Relaxed crystal structures

CaMg5O6 (C2/m), relaxed in HSE06:
{"group": "C2/m", "cell": {"a": 5.289, "b": 9.177, "c": 5.278, "beta": 109.41}, "sites": [["Ca", "2a", 0, 0, 0], ["Mg", "4g", 0, 0.3326, 0], ["Mg", "4h", 0, 0.1696, 0.5], ["Mg", "2d", 0, 0.5, 0.5], ["O", "4i", 0.7382, 0, 0.264], ["O", "8j", 0.2613, 0.1753, 0.2552]]}

Li3Mg2TaO6 (C2/m), relaxed in r2SCAN:
{"group": "C2/m", "cell": {"a": 5.189, "b": 8.976, "c": 5.14, "beta": 109.77}, "sites": [["Ta", "2a", 0, 0, 0], ["Mg", "4g", 0, 0.3336, 0], ["Li", "4h", 0, 0.172, 0.5], ["Li", "2d", 0, 0.5, 0.5], ["O", "4i", 0.7563, 0, 0.2268], ["O", "8j", 0.2365, 0.1601, 0.2304]]}

CaMg7O8 (Fmmm), relaxed in HSE06:
{"group": "Fmmm", "cell": {"a": 6.069, "b": 12.165, "c": 8.564}, "sites": [["Ca", "4a", 0, 0, 0], ["Mg", "4b", 0, 0, 0.5], ["Mg", "8h", 0, 0.2516, 0], ["Mg", "16k", 0.25, 0.1282, 0.25], ["O", "16o", 0.2581, 0.1313, 0], ["O", "8i", 0, 0, 0.2629], ["O", "8c", 0, 0.25, 0.25]]}

CaMg15O16 (Cmmm), relaxed in HSE06:
{"group": "Cmmm", "cell": {"a": 6.009, "b": 12.015, "c": 8.493}, "sites": [["Ca", "2a", 0, 0, 0], ["Mg", "2b", 0.5, 0, 0], ["Mg", "4i", 0, 0.2503, 0], ["Mg", "16r", 0.2527, 0.1264, 0.2535], ["Mg", "2d", 0, 0, 0.5], ["Mg", "2c", 0.5, 0, 0.5], ["Mg", "4j", 0, 0.2489, 0.5], ["O", "8p", 0.2613, 0.1304, 0], ["O", "4k", 0, 0, 0.2628], ["O", "4l", 0, 0.5, 0.2499], ["O", "8n", 0, 0.2484, 0.2523], ["O", "8q", 0.2531, 0.1258, 0.5]]}

SrMg23O24 (Cmmm), relaxed in HSE06:
{"group": "Cmmm", "cell": {"a": 6.022, "b": 12.041, "c": 12.76}, "sites": [["Sr", "2a", 0, 0, 0], ["Mg", "2b", 0.5, 0, 0], ["Mg", "4i", 0, 0.2494, 0], ["Mg", "16r", 0.2538, 0.1272, 0.1724], ["Mg", "4k", 0, 0, 0.338], ["Mg", "4l", 0, 0.5, 0.3361], ["Mg", "8n", 0, 0.2489, 0.3367], ["Mg", "8q", 0.2515, 0.1253, 0.5], ["O", "8p", 0.2686, 0.1339, 0], ["O", "4k", 0, 0, 0.1822], ["O", "4l", 0, 0.5, 0.1683], ["O", "8n", 0, 0.2477, 0.1714], ["O", "16r", 0.2527, 0.1256, 0.3365], ["O", "2d", 0, 0, 0.5], ["O", "2c", 0.5, 0, 0.5], ["O", "4j", 0, 0.2491, 0.5]]}

SrMg23O24 (Fmmm), relaxed in HSE06:
{"group": "Fmmm", "cell": {"a": 6.022, "b": 12.041, "c": 25.523}, "sites": [["Sr", "4a", 0, 0, 0], ["Mg", "4b", 0, 0, 0.5], ["Mg", "8h", 0, 0.2495, 0], ["Mg", "32p", 0.2538, 0.1272, 0.0862], ["Mg", "8i", 0, 0, 0.1689], ["Mg", "8i", 0, 0, 0.3319], ["Mg", "16m", 0, 0.2492, 0.1683], ["Mg", "16k", 0.25, 0.1253, 0.25], ["O", "16o", 0.2686, 0.1339, 0], ["O", "8i", 0, 0, 0.0911], ["O", "8i", 0, 0, 0.4158], ["O", "16m", 0, 0.2477, 0.0857], ["O", "32p", 0.2525, 0.1256, 0.1683], ["O", "8i", 0, 0, 0.2499], ["O", "8c", 0, 0.25, 0.25]]}

CaMg15O16 (Pmmm), relaxed in HSE06:
{"group": "Pmmm", "cell": {"a": 2.997, "b": 12.018, "c": 8.502}, "sites": [["Ca", "1a", 0, 0, 0], ["Mg", "2m", 0, 0.2558, 0], ["Mg", "1e", 0, 0.5, 0], ["Mg", "4v", 0.5, 0.1298, 0.2563], ["Mg", "4v", 0.5, 0.3767, 0.2508], ["Mg", "1c", 0, 0, 0.5], ["Mg", "2n", 0, 0.2527, 0.5], ["Mg", "1g", 0, 0.5, 0.5], ["O", "2o", 0.5, 0.1393, 0], ["O", "2o", 0.5, 0.3782, 0], ["O", "2q", 0, 0, 0.2622], ["O", "4u", 0, 0.2526, 0.2525], ["O", "2r", 0, 0.5, 0.2507], ["O", "2p", 0.5, 0.1282, 0.5], ["O", "2p", 0.5, 0.3765, 0.5]]}

CaMg15O16 (Pmma), relaxed in HSE06:
{"group": "Pmma", "cell": {"a": 8.492, "b": 6.007, "c": 12.009}, "sites": [["Ca", "2e", 0.25, 0, 0.1253], ["Mg", "2e", 0.25, 0, 0.3781], ["Mg", "2e", 0.25, 0, 0.6243], ["Mg", "2e", 0.25, 0, 0.8716], ["Mg", "2f", 0.25, 0.5, 0.1269], ["Mg", "2f", 0.25, 0.5, 0.3778], ["Mg", "2f", 0.25, 0.5, 0.6233], ["Mg", "2f", 0.25, 0.5, 0.8724], ["Mg", "4g", 0, 0.2558, 0], ["Mg", "4h", 0, 0.2502, 0.5], ["Mg", "8l", 0.9975, 0.2528, 0.2531], ["O", "4k", 0.25, 0.2635, 0.9946], ["O", "4k", 0.25, 0.2599, 0.2577], ["O", "4k", 0.25, 0.249, 0.5009], ["O", "4k", 0.25, 0.252, 0.7471], ["O", "4i", 0.9874, 0, 0.1253], ["O", "4i", 1.0001, 0, 0.3755], ["O", "4j", 0.0028, 0.5, 0.1271], ["O", "4j", 0.998, 0.5, 0.377]]}
